Relaxed structures: Pbam Ti9Se2(010) on Fm-3m Au(111)

3 cells of Ti9Se2(010) on 10 of Au(111), with [101] along [2-31]; the film is strained by +4.0% and −0.5% in the plane and −1.4% along its normal. The learned potential PET-MAD placed the film on the substrate, for up to three pairs of terminations. DFT then relaxed up to 6 Å on each side of the interface, with the rest of the substrate held and the rest of the film rigid, and the same atoms of each slab alone.

The interface (50 Au, 12 Se and 54 Ti atoms), relaxed in r2SCAN+rVV10:
116
Lattice="-1.4537 7.5535 0 -8.722 -5.0357 0 0 0 38.4" pbc="T T F"
Au -8.721 -3.36 6.568
Au -7.267 -0.842 6.568
Au -4.36 -0.842 6.568
Au -8.721 1.676 6.568
Au -5.813 1.676 6.568
Au -2.906 1.676 6.568
Au -7.267 4.194 6.568
Au -4.36 4.194 6.568
Au -1.452 4.194 6.568
Au -2.906 6.711 6.568
Au -7.268 -2.522 8.995
Au -8.722 -0.004 8.995
Au -5.815 -0.004 8.995
Au -2.907 -0.004 8.995
Au -7.268 2.514 8.995
Au -4.361 2.514 8.995
Au -1.454 2.514 8.995
Au -5.814 5.032 8.995
Au -2.907 5.032 8.995
Au -1.454 7.549 8.995
Au -7.268 -4.196 11.367
Au -8.722 -1.679 11.367
Au -5.815 -1.679 11.367
Au -2.907 -1.679 11.367
Au -7.268 0.839 11.367
Au -4.361 0.839 11.367
Au -1.454 0.839 11.367
Au -5.815 3.357 11.367
Au -2.907 3.357 11.367
Au -1.454 5.875 11.367
Au -4.398 -0.92 13.631
Au -7.321 -0.897 13.678
Au -1.428 -0.817 13.663
Au -2.915 1.718 13.728
Au -8.69 1.776 13.711
Au -4.365 4.149 13.735
Au -5.852 -3.366 13.848
Au -8.738 -3.319 13.761
Au -5.793 1.682 13.761
Au -1.441 4.151 13.766
Au -5.899 -0.247 15.926
Au -3.059 -0.031 15.88
Au -8.719 0.201 15.958
Au -2.864 5.102 15.992
Au -0.208 0.181 16.087
Au -5.694 4.905 16.18
Au -6.906 2.389 16.302
Au -4.004 2.55 16.491
Au -7.033 -2.837 16.765
Au -1.187 2.786 16.792
Ti -2.059 0.638 18.291
Ti -8.876 2.322 18.324
Ti -5.513 1.499 18.446
Se -4.315 -0.772 18.611
Se -7.739 0.027 18.639
Se -2.387 5.886 18.62
Ti -6.622 4.106 18.897
Ti -3.069 3.245 18.991
Ti -8.498 -2.63 19.082
Ti -6.191 -1.053 20.317
Ti -9.6 -0.195 20.347
Ti -4.276 5.669 20.297
Ti -0.452 0.044 20.62
Ti -3.813 0.895 20.654
Ti -7.257 1.734 20.658
Ti -5.008 3.174 21.081
Ti -6.923 -3.539 21.182
Ti -1.584 2.343 21.225
Ti -4.736 -2.289 22.258
Ti -8.122 -1.437 22.268
Ti -2.845 4.428 22.257
Ti -2.4 -0.424 22.574
Ti -5.792 0.42 22.577
Ti -9.199 1.264 22.589
Ti -8.876 -3.923 23.472
Ti -3.545 1.952 23.472
Ti -6.937 2.791 23.472
Se -4.274 -0.635 24.363
Se -7.666 0.204 24.363
Se -2.336 6.079 24.363
Ti -6.549 -2.207 24.547
Ti -1.219 3.668 24.547
Ti -4.611 4.507 24.547
Ti -2.188 0.313 25.784
Ti -5.58 1.152 25.784
Ti -8.972 1.991 25.784
Se -8.636 -3.153 25.97
Se -3.306 2.722 25.97
Se -6.697 3.561 25.97
Ti -4.517 -1.405 26.86
Ti -7.909 -0.565 26.86
Ti -2.579 5.31 26.86
Ti -6.777 -2.967 27.718
Ti -1.447 2.908 27.718
Ti -4.839 3.747 27.718
Ti -0.373 0.311 28.113
Ti -3.765 1.15 28.113
Ti -7.157 1.99 28.113
Ti -2.599 -1.057 29.067
Ti -5.99 -0.218 29.067
Ti -9.382 0.621 29.067
Ti -4.833 -2.507 29.633
Ti -8.225 -1.668 29.633
Ti -2.895 4.207 29.633
Ti -1.827 1.563 30.114
Ti -5.219 2.402 30.114
Ti -8.611 3.241 30.114
Ti -4.111 0.042 31.015
Ti -7.503 0.882 31.015
Ti -2.173 6.757 31.015
Ti -6.429 -1.661 31.638
Ti -1.099 4.214 31.638
Ti -4.491 5.054 31.638
Se -8.657 -3.176 31.869
Se -3.327 2.699 31.869
Se -6.719 3.538 31.869

The strained slab of Pbam Ti9Se2(010) alone (12 Se and 54 Ti atoms), relaxed in r2SCAN+rVV10:
66
Lattice="-1.4537 7.5535 0 -8.722 -5.0357 0 0 0 26.88" pbc="T T F"
Se -4.37 -0.833 6.628
Se -7.762 0.006 6.628
Se -2.432 5.882 6.628
Ti -2.15 0.641 6.899
Ti -5.542 1.479 6.897
Ti -8.932 2.319 6.897
Ti -8.562 -2.709 7.558
Ti -3.234 3.168 7.557
Ti -6.624 4.007 7.555
Ti -6.269 -1.113 8.452
Ti -0.939 4.762 8.452
Ti -4.331 5.602 8.452
Ti -0.519 -0.066 8.911
Ti -3.913 0.775 8.911
Ti -7.303 1.613 8.911
Ti -6.993 -3.604 9.581
Ti -1.663 2.271 9.581
Ti -5.056 3.111 9.584
Ti -4.797 -2.287 10.486
Ti -8.189 -1.45 10.487
Ti -2.859 4.426 10.486
Ti -2.468 -0.52 10.833
Ti -5.86 0.32 10.834
Ti -9.252 1.158 10.834
Ti -0.211 1.031 11.746
Ti -3.603 1.87 11.746
Ti -6.995 2.71 11.746
Se -4.332 -0.717 12.637
Se -7.724 0.123 12.637
Se -2.394 5.998 12.637
Ti -6.606 -2.288 12.821
Ti -1.276 3.587 12.821
Ti -4.668 4.426 12.821
Ti -2.245 0.231 14.058
Ti -5.637 1.071 14.058
Ti -9.029 1.91 14.058
Se -8.693 -3.234 14.244
Se -3.363 2.641 14.244
Se -6.755 3.48 14.244
Ti -4.574 -1.486 15.133
Ti -7.966 -0.647 15.133
Ti -2.636 5.228 15.133
Ti -6.834 -3.048 15.992
Ti -1.504 2.827 15.992
Ti -4.896 3.666 15.992
Ti -0.43 0.23 16.387
Ti -3.822 1.069 16.387
Ti -7.214 1.908 16.387
Ti -2.656 -1.139 17.341
Ti -6.048 -0.299 17.341
Ti -9.44 0.54 17.341
Ti -4.891 -2.588 17.907
Ti -8.283 -1.749 17.907
Ti -2.952 4.126 17.907
Ti -1.885 1.482 18.388
Ti -5.277 2.321 18.388
Ti -8.668 3.16 18.388
Ti -4.168 -0.039 19.289
Ti -7.56 0.8 19.289
Ti -2.23 6.675 19.289
Ti -6.486 -1.742 19.912
Ti -1.156 4.133 19.912
Ti -4.548 4.972 19.912
Se -8.715 -3.257 20.143
Se -3.385 2.617 20.143
Se -6.776 3.457 20.143
